Relaxed point defects in As2Te2S (R-3m)

Each is one defect in a periodic cell, named by the atoms that it adds and removes. Nearby atoms may have rearranged, and its site needn't be the most stable one. Unless it was free, the lattice is the bulk crystal's, which may come from another functional.

One S vacancy (As38S18Te38, charge +2), relaxed in r2SCAN+rVV10:
94
Lattice="-3.9034 -9.0144 9.7124 -9.7584 -1.1268 -9.7124 5.855 -7.8876 -9.7124" pbc="T T T"
Te -5.838 -12.369 -12.893
Te -3.9 -9.007 -12.909
Te -0.024 -9.007 -12.89
Te -5.844 -5.656 -12.89
As -5.859 -10.13 -11.322
As -1.944 -10.133 -11.305
As -3.894 -6.739 -11.305
As -3.945 -13.457 -11.187
As -0.019 -6.821 -11.19
As -7.748 -6.741 -11.18
S -7.785 -11.383 -9.773
S 0.091 -11.167 -9.764
S -4.027 -4.482 -9.779
S -5.81 -14.533 -9.684
S -3.963 -11.363 -9.731
S -1.842 -7.9 -9.729
S 1.83 -7.925 -9.674
S -5.899 -7.777 -9.731
S -7.732 -4.618 -9.677
As -5.835 -12.482 -8.273
As 0.066 -8.979 -8.285
As -5.931 -5.629 -8.282
As -3.809 -15.741 -8.211
As -9.766 -5.761 -8.204
As 1.848 -5.565 -8.195
As -1.962 -12.398 -8.017
As -7.806 -9.013 -8.024
As -3.906 -9.022 -7.992
As -1.953 -5.657 -8.023
As -7.797 -15.813 -7.928
As 3.924 -8.992 -7.931
As -7.848 -2.267 -7.926
Te -7.803 -13.579 -6.53
Te -3.888 -13.533 -6.522
Te 0.023 -13.511 -6.492
Te -9.746 -10.173 -6.491
Te -1.951 -10.164 -6.479
Te -5.868 -10.144 -6.48
Te 2.005 -10.114 -6.521
Te -7.815 -6.771 -6.515
Te -3.886 -6.758 -6.476
Te 0.003 -6.743 -6.518
Te -5.897 -3.354 -6.532
Te -1.99 -3.372 -6.499
Te -5.838 -16.902 -6.419
Te 3.892 -6.75 -6.414
Te -9.757 -3.413 -6.417
Te 1.951 -14.614 -3.294
Te -11.696 -11.274 -3.3
Te -1.971 -1.128 -3.292
Te -5.815 -14.656 -3.214
Te -1.908 -14.674 -3.181
Te -7.81 -11.283 -3.197
Te -3.919 -11.268 -3.237
Te 0.011 -11.256 -3.199
Te -9.814 -7.916 -3.188
Te -5.852 -7.863 -3.232
Te -1.937 -7.888 -3.233
Te 1.941 -7.858 -3.223
Te -7.827 -4.52 -3.221
Te -3.918 -4.493 -3.195
Te -0.007 -4.448 -3.183
As 0.041 -15.76 -1.787
As -11.733 -9.036 -1.78
As -0.009 -2.213 -1.784
As -5.853 -12.372 -1.69
As -3.9 -9.005 -1.719
As 0.001 -9.016 -1.689
As -5.842 -5.63 -1.693
As -9.654 -12.462 -1.518
As 1.959 -12.267 -1.509
As -4 -2.287 -1.502
As -1.873 -12.399 -1.431
As -7.872 -9.049 -1.427
As -1.972 -5.547 -1.439
S -0.072 -13.409 -0.037
S -1.906 -10.251 0.019
S -9.635 -10.103 -0.039
S -5.965 -10.128 0.017
S -3.842 -6.664 0.021
S -1.997 -3.495 -0.03
S -3.778 -13.546 0.065
S -7.898 -6.86 0.054
S -0.02 -6.645 0.06
As -0.059 -11.288 1.466
As -7.786 -11.207 1.477
As -3.861 -4.571 1.476
As -3.911 -11.288 1.592
As -5.861 -7.896 1.593
As -1.945 -7.898 1.609
Te -1.96 -12.37 3.178
Te -7.781 -9.019 3.173
Te -3.902 -9.019 3.197
Te -1.969 -5.661 3.18

As in place of one Te atom (As39S19Te37, charge -1), relaxed in r2SCAN+rVV10:
95
Lattice="-3.9034 -9.0144 9.7124 -9.7584 -1.1268 -9.7124 5.855 -7.8876 -9.7124" pbc="T T T"
Te -5.823 -12.366 -12.929
Te -0.041 -8.992 -12.933
Te -5.855 -5.664 -12.929
As -3.908 -9.011 -12.815
As -5.729 -10.056 -11.408
As -2.078 -10.06 -11.413
As -3.901 -6.9 -11.419
As -3.903 -13.518 -11.296
As -7.809 -6.747 -11.29
As 0.004 -6.746 -11.29
S -5.887 -14.636 -9.752
S 1.957 -7.918 -9.753
S -7.786 -4.495 -9.751
S -7.898 -11.317 -9.651
S -3.906 -11.29 -9.698
S 0.075 -11.319 -9.661
S -5.883 -7.88 -9.7
S -1.937 -7.879 -9.7
S -3.914 -4.412 -9.648
As -7.798 -15.779 -8.156
As -5.841 -12.394 -8.185
As -1.982 -12.406 -8.198
As -7.801 -9.003 -8.195
As -3.911 -9.031 -8.176
As -0.033 -9.017 -8.188
As 3.884 -9.022 -8.162
As -5.862 -5.668 -8.184
As -1.951 -5.67 -8.191
As -7.818 -2.278 -8.16
As -3.866 -15.809 -8.12
As -9.8 -5.669 -8.125
As 1.946 -5.602 -8.113
Te -0.003 -6.779 -6.55
Te -5.861 -16.923 -6.521
Te -7.797 -13.522 -6.529
Te -3.913 -13.518 -6.55
Te -0.003 -13.519 -6.539
Te -9.751 -10.141 -6.533
Te -5.859 -10.146 -6.543
Te -1.957 -10.144 -6.542
Te 1.94 -10.141 -6.533
Te -7.805 -6.763 -6.546
Te -3.906 -6.772 -6.544
Te 3.914 -6.765 -6.517
Te -9.772 -3.378 -6.524
Te -5.868 -3.396 -6.525
Te -1.958 -3.395 -6.533
Te -5.864 -14.681 -3.217
Te -1.956 -14.635 -3.202
Te 1.96 -14.644 -3.204
Te -11.714 -11.272 -3.207
Te -7.802 -11.267 -3.211
Te -3.895 -11.269 -3.193
Te -0.007 -11.26 -3.214
Te -9.754 -7.888 -3.205
Te -5.867 -7.892 -3.196
Te -1.951 -7.872 -3.201
Te 1.983 -7.873 -3.216
Te -7.834 -4.482 -3.216
Te -3.909 -4.509 -3.212
Te -0.006 -4.504 -3.208
Te -1.961 -1.115 -3.203
As 0.003 -15.747 -1.563
As -9.781 -12.386 -1.559
As -1.934 -12.362 -1.557
As 1.973 -12.41 -1.555
As -5.849 -12.348 -1.567
As -11.699 -9.017 -1.567
As -7.793 -9.031 -1.566
As -0.02 -9.021 -1.58
As -5.829 -5.637 -1.574
As -1.971 -5.621 -1.571
As -3.898 -2.212 -1.56
As -0.014 -2.245 -1.569
As -3.903 -9 -1.546
S -5.857 -10.166 -0.064
S -1.927 -10.137 -0.053
S -3.918 -6.745 -0.055
S -3.896 -13.52 0.01
S 0.038 -13.514 -0.033
S -9.773 -10.177 -0.028
S -7.812 -6.769 0.019
S -0.008 -6.754 0.013
S -1.977 -3.346 -0.031
As -7.823 -11.419 1.492
As 0.109 -11.207 1.489
As -4.018 -4.451 1.483
As -3.887 -11.316 1.602
As -5.899 -7.896 1.6
As -1.942 -7.861 1.596
Te -1.958 -12.409 3.209
Te -7.813 -9.007 3.21
Te -3.906 -9.023 3.198
Te -1.951 -5.636 3.203
S -3.904 -9.016 9.692
